Relaxed point defects in Sb8Se9S3 (P-1)

Each is one defect in a periodic cell, named by the atoms that it adds and removes. Nearby atoms may have rearranged, and its site needn't be the most stable one. Unless it was free, the lattice is the bulk crystal's, which may come from another functional.

One interstitial Ga atom (GaS12Sb32Se36, charge +3), relaxed in r2SCAN+rVV10:
81
Lattice="3.9864 -0.0752 11.9269 7.8904 11.5431 -0.0121 -7.9058 11.5371 0.0012" pbc="T T T"
Sb -1.037 9.295 0.205
Sb 3.128 9.573 0.25
Sb -4.904 9.558 0.252
Sb -0.836 21.139 0.278
S 3.065 4.38 0.541
Se -0.805 4.141 0.577
Se -0.863 15.866 0.633
S 3.059 16.027 0.561
S -6.8 10.82 1.347
S 1.121 10.766 1.37
Se -2.876 10.866 1.449
Se 5.047 10.942 1.507
Sb 1.217 5.948 1.623
Sb -2.744 17.51 1.618
Sb -3.147 6.052 1.658
Sb 1.039 17.855 1.777
Se -0.961 19.566 2.44
Se -0.889 7.982 2.502
Se 3.071 8.021 2.524
Se 3.058 19.58 2.491
Ga 1.074 9.245 3.071
Se 0.907 2.144 3.433
Se 0.906 13.723 3.419
Se -3.013 13.738 3.467
Se 4.92 13.781 3.475
Sb -4.999 11.914 4.198
Sb -1.137 11.913 4.292
Sb 6.801 11.861 4.302
Sb 2.968 12.052 4.259
Se -1.037 5.147 4.392
Se 2.885 5.13 4.424
Se -1.083 16.712 4.391
Se 2.922 16.668 4.444
Se 0.943 9.917 5.329
S -3.045 10.175 5.434
Se 0.909 21.509 5.354
S 4.841 10.173 5.467
Sb 0.904 3.745 5.574
Sb 0.908 15.285 5.556
Sb -3.045 15.375 5.619
Sb 4.895 15.349 5.654
Sb -1.028 7.704 6.267
Sb 6.841 7.763 6.332
Sb 2.928 7.818 6.428
Sb 2.928 19.324 6.353
S -1.038 12.895 6.547
S 6.858 12.89 6.528
Se 2.873 1.467 6.561
Se 2.865 13.101 6.614
Se 0.93 6.382 7.482
Se 0.933 17.936 7.469
Se 4.893 17.908 7.54
Se 4.873 6.33 7.55
Sb 8.737 11.135 7.68
Sb -3.113 11.165 7.68
Sb 4.837 11.172 7.707
Sb 0.665 11.282 7.966
Se -1.099 9.299 8.433
Se 6.797 9.296 8.492
Se 2.882 20.883 8.499
Se 2.852 9.392 8.552
Se 1.074 3.422 9.433
Se 5.117 3.452 9.376
Se 1.173 14.999 9.472
Se 5.124 15.07 9.465
Sb 3.161 5.215 10.094
Sb 3.081 16.894 10.141
Sb 7.1 16.856 10.148
Sb -0.734 16.868 10.184
Se -0.663 12.031 10.301
Se 6.988 12.041 10.433
S 3.043 0.689 10.558
S 3.185 12.199 10.556
Se 5.079 7.133 11.269
S 1.105 18.573 11.347
Se 5.057 18.762 11.284
S 1.213 7.152 11.438
Sb 4.916 2.03 11.577
Sb 1.212 13.329 11.643
Sb 8.992 13.397 11.637
Sb 5.059 13.489 11.574

One interstitial Ga atom (GaS12Sb32Se36, charge +1), loosely relaxed in r2SCAN+rVV10:
81
Lattice="3.9864 -0.0752 11.9269 7.8904 11.5431 -0.0121 -7.9058 11.5371 0.0012" pbc="T T T"
Sb -0.999 9.598 0.346
Sb 2.745 9.646 0.326
Sb -4.817 9.633 0.414
S 2.999 15.707 0.49
Se -0.998 4.178 0.632
S 3.003 4.465 0.589
Ga 6.152 9.109 0.63
Se -1.048 15.881 0.702
S -6.739 10.862 1.36
S 0.849 10.834 1.479
Se 4.744 10.881 1.493
Se -2.879 10.971 1.625
Sb -3.001 6.098 1.72
Sb 0.97 6.203 1.772
Sb -3.108 17.657 1.778
Sb 0.905 17.784 1.839
Se -1.075 7.946 2.457
Se 2.839 8.029 2.528
Se 2.987 19.54 2.531
Se -0.987 19.525 2.617
Se 0.947 2.126 3.436
Se 1.002 13.716 3.44
Se 4.912 13.721 3.433
Se -2.969 13.752 3.481
Sb 6.873 11.778 4.233
Sb -4.944 11.917 4.198
Sb 2.97 11.918 4.206
Sb -1.068 11.864 4.271
Se -1.015 5.095 4.399
Se 2.944 5.083 4.455
Se -1.005 16.622 4.472
Se 2.95 16.613 4.516
Se 0.96 21.567 5.328
Se 0.962 9.943 5.353
S 4.925 10.091 5.428
S -2.945 10.187 5.36
Sb 0.944 3.711 5.57
Sb 0.912 15.143 5.65
Sb 4.962 15.214 5.63
Sb -2.985 15.273 5.666
Sb 2.976 18.991 6.2
Sb -0.993 7.725 6.3
Sb 6.9 7.698 6.32
Sb 2.963 7.751 6.34
S 6.877 12.848 6.45
S -0.967 12.929 6.493
Se 2.93 1.467 6.569
Se 2.942 12.999 6.576
Se 4.936 6.347 7.539
Se 0.972 6.361 7.48
Se 0.989 17.903 7.528
Sb -2.971 11.158 7.613
Se 4.92 17.85 7.551
Sb 0.947 11.056 7.706
Sb 4.946 11.117 7.668
Sb 8.816 11.13 7.686
Se -1.033 9.259 8.447
Se 2.931 20.896 8.356
Se 2.953 9.298 8.502
Se 6.891 9.278 8.473
Se 1.042 3.338 9.415
Se 1.018 14.979 9.443
Se 5.082 3.469 9.476
Se 4.892 14.983 9.466
Sb 2.954 5.264 10.222
Sb 6.93 5.267 10.213
Sb 3.004 16.784 10.211
Sb 6.999 16.792 10.224
Se -0.857 12.065 10.392
S 3.158 0.753 10.549
S 2.947 12.131 10.514
Se 6.829 12.113 10.463
Sb 4.068 21.525 11.003
S 1.019 6.913 11.34
Se 4.899 7.12 11.288
Se 5.057 18.601 11.337
S 1.05 18.807 11.54
Sb 1.08 13.42 11.606
Sb 4.834 13.421 11.616
Sb 5.101 1.932 11.664
Sb 8.755 13.645 11.716

One interstitial Ga atom (GaS12Sb32Se36, charge +2, atomic moments summing to 0.5 μB), loosely relaxed in r2SCAN+rVV10:
81
Lattice="3.9864 -0.0752 11.9269 7.8904 11.5431 -0.0121 -7.9058 11.5371 0.0012" pbc="T T T"
Sb -4.95 9.535 0.281
Sb 2.795 9.518 0.26
Sb -1.014 9.554 0.295
Sb -0.887 20.978 0.272
Se -1.043 4.238 0.638
S 2.935 4.35 0.551
Se -1.011 15.76 0.632
S 2.907 15.966 0.576
S -6.917 10.77 1.329
S 0.92 10.785 1.367
Se -2.987 10.9 1.53
Se 4.864 10.897 1.508
Sb -3.094 17.423 1.581
Sb 0.78 6.038 1.7
Sb -3.025 6.206 1.732
Sb 1.15 17.538 1.681
Se -1.037 7.983 2.459
Se 2.899 7.979 2.515
Se -1.022 19.514 2.482
Se 2.926 19.535 2.481
Ga 4.896 9.172 3.236
Se 1.004 2.123 3.48
Se -2.912 13.694 3.49
Se 1.008 13.703 3.478
Se 4.992 13.771 3.454
Sb 2.968 12.047 4.246
Sb -0.998 11.809 4.301
Sb -4.856 11.873 4.256
Sb 6.976 11.93 4.298
Se -0.932 5.131 4.411
Se 2.996 5.057 4.433
Se -0.973 16.627 4.4
Se 2.973 16.636 4.475
S 4.966 9.837 5.403
Se 1.047 9.98 5.377
S -2.923 10.14 5.428
Se 1.012 21.517 5.368
Sb 1.009 3.775 5.632
Sb -2.927 15.275 5.649
Sb 4.974 15.282 5.635
Sb 0.98 15.309 5.658
Sb -0.947 7.701 6.325
Sb 6.929 7.725 6.303
Sb 3.032 7.774 6.366
Sb 3.015 19.244 6.368
S -0.941 12.847 6.529
Se 2.98 1.444 6.607
S 6.9 12.825 6.565
Se 3.037 13.02 6.635
Se 1.003 6.337 7.505
Se 4.974 6.316 7.507
Se 1.037 17.882 7.512
Se 4.981 17.861 7.54
Sb 1.019 11.065 7.735
Sb 8.933 11.062 7.728
Sb -2.872 11.166 7.671
Sb 5.059 11.144 7.912
Se 6.942 9.225 8.5
Se -0.969 9.261 8.477
Se 3.011 9.29 8.542
Se 3.021 20.846 8.498
Se 0.982 3.462 9.423
Se 0.997 14.941 9.434
Se 4.959 3.426 9.479
Se 4.989 14.99 9.471
Sb 2.94 16.741 10.146
Sb 3.003 5.248 10.157
Sb 6.997 5.296 10.205
Sb 6.982 16.895 10.207
Se 6.908 12.03 10.377
Se -0.968 12.053 10.384
S 2.963 12.159 10.522
S 10.834 12.15 10.521
Se 4.955 7.163 11.308
S 0.978 18.511 11.346
Se 4.914 18.74 11.332
S 1 7.041 11.367
Sb 8.96 13.475 11.547
Sb 4.921 1.797 11.596
Sb 1.021 13.382 11.636
Sb 4.907 13.366 11.579
